Relaxed surfaces of Ru3Zr2In2 (I4/mmm)

Miller indices refer to the conventional cell with roughly a = 3.3 Å, c = 23.0 Å. A slab's termination, or an adsorbate's site, needn't be the most stable one. Unless it was free, the lattice is the bulk crystal's, which may come from another functional.

A (001) slab (2 In, 3 Ru and 2 Zr atoms), relaxed in r2SCAN:
7
Lattice="3.297 0 0 0 3.297 0 0 0 24.4515" pbc="T T F"
In 0 0 7.476
Ru 1.649 1.649 9.052
Zr 0 0 10.596
Ru 1.649 1.649 12.226
Zr 0 0 13.855
Ru 1.649 1.649 15.399
In 0 0 16.975
